Relaxed crystal structures

Sr3BiO6 (R-3), relaxed in r2SCAN:
{"group": "R-3", "cell": {"a": 10.123, "c": 11.816}, "sites": [["Sr", "18f", 0.0376, 0.2681, 0.2083], ["Bi", "3a", 0, 0, 0], ["Bi", "3b", 0, 0, 0.5], ["O", "18f", 0.0258, 0.1767, 0.8915], ["O", "18f", 0.0284, 0.191, 0.4066]]}

Sr2EuTaO6 (R-3), relaxed in r2SCAN:
{"group": "R-3", "cell": {"a": 5.955, "c": 14.172}, "sites": [["Sr", "6c", 0, 0, 0.2578], ["Eu", "3a", 0, 0, 0], ["Ta", "3b", 0, 0, 0.5], ["O", "18f", 0.0315, 0.4346, 0.2479]]}

Sr2EuBiO6 (P21/c), relaxed in r2SCAN:
{"group": "P2_1/c", "cell": {"a": 5.938, "b": 6.064, "c": 10.35, "beta": 125.29}, "sites": [["Sr", "4e", 0.2373, 0.0453, 0.7496], ["Eu", "2a", 0, 0, 0], ["Bi", "2d", 0.5, 0, 0.5], ["O", "4e", 0.168, 0.1973, 0.4518], ["O", "4e", 0.2515, 0.7166, 0.444], ["O", "4e", 0.3592, 0.0387, 0.2615]]}

Sr2EuSbO6 (P21/c), relaxed in r2SCAN:
{"group": "P2_1/c", "cell": {"a": 5.86, "b": 5.924, "c": 10.199, "beta": 125.44}, "sites": [["Sr", "4e", 0.2409, 0.0376, 0.7504], ["Eu", "2a", 0, 0, 0], ["Sb", "2d", 0.5, 0, 0.5], ["O", "4e", 0.1884, 0.1961, 0.4587], ["O", "4e", 0.2603, 0.7282, 0.4516], ["O", "4e", 0.3523, 0.0278, 0.2684]]}

BaSrEuBiO6 (P-1), relaxed in r2SCAN:
{"group": "P-1", "cell": {"a": 6.065, "b": 6.079, "c": 8.562, "alpha": 90.18, "beta": 90.37, "gamma": 89.91}, "sites": [["Ba", "2i", 0.0058, 0.5247, 0.7495], ["Sr", "2i", 0.4912, 0.0334, 0.7514], ["Eu", "1a", 0, 0, 0], ["Eu", "1h", 0.5, 0.5, 0.5], ["Bi", "1b", 0, 0, 0.5], ["Bi", "1e", 0.5, 0.5, 0], ["O", "2i", 0.0882, 0.0047, 0.2611], ["O", "2i", 0.2106, 0.2695, 0.5393], ["O", "2i", 0.2274, 0.2911, 0.9686], ["O", "2i", 0.272, 0.7931, 0.5481], ["O", "2i", 0.302, 0.7795, 0.9508], ["O", "2i", 0.4323, 0.5417, 0.2394]]}

Sr3NpO6 (R-3), relaxed in r2SCAN:
{"group": "R-3", "cell": {"a": 10.069, "c": 11.845}, "sites": [["Sr", "18f", 0.0381, 0.2678, 0.21], ["Np", "3a", 0, 0, 0], ["Np", "3b", 0, 0, 0.5], ["O", "18f", 0.0256, 0.1748, 0.8935], ["O", "18f", 0.0287, 0.1889, 0.408]]}

Sr2ZnMoO6 (Fm-3m), no spin, relaxed in r2SCAN:
{"group": "Fm-3m", "cell": {"a": 7.928}, "sites": [["Sr", "8c", 0.25, 0.25, 0.25], ["Zn", "4a", 0, 0, 0], ["Mo", "4b", 0.5, 0.5, 0.5], ["O", "24e", 0.2594, 0, 0]]}
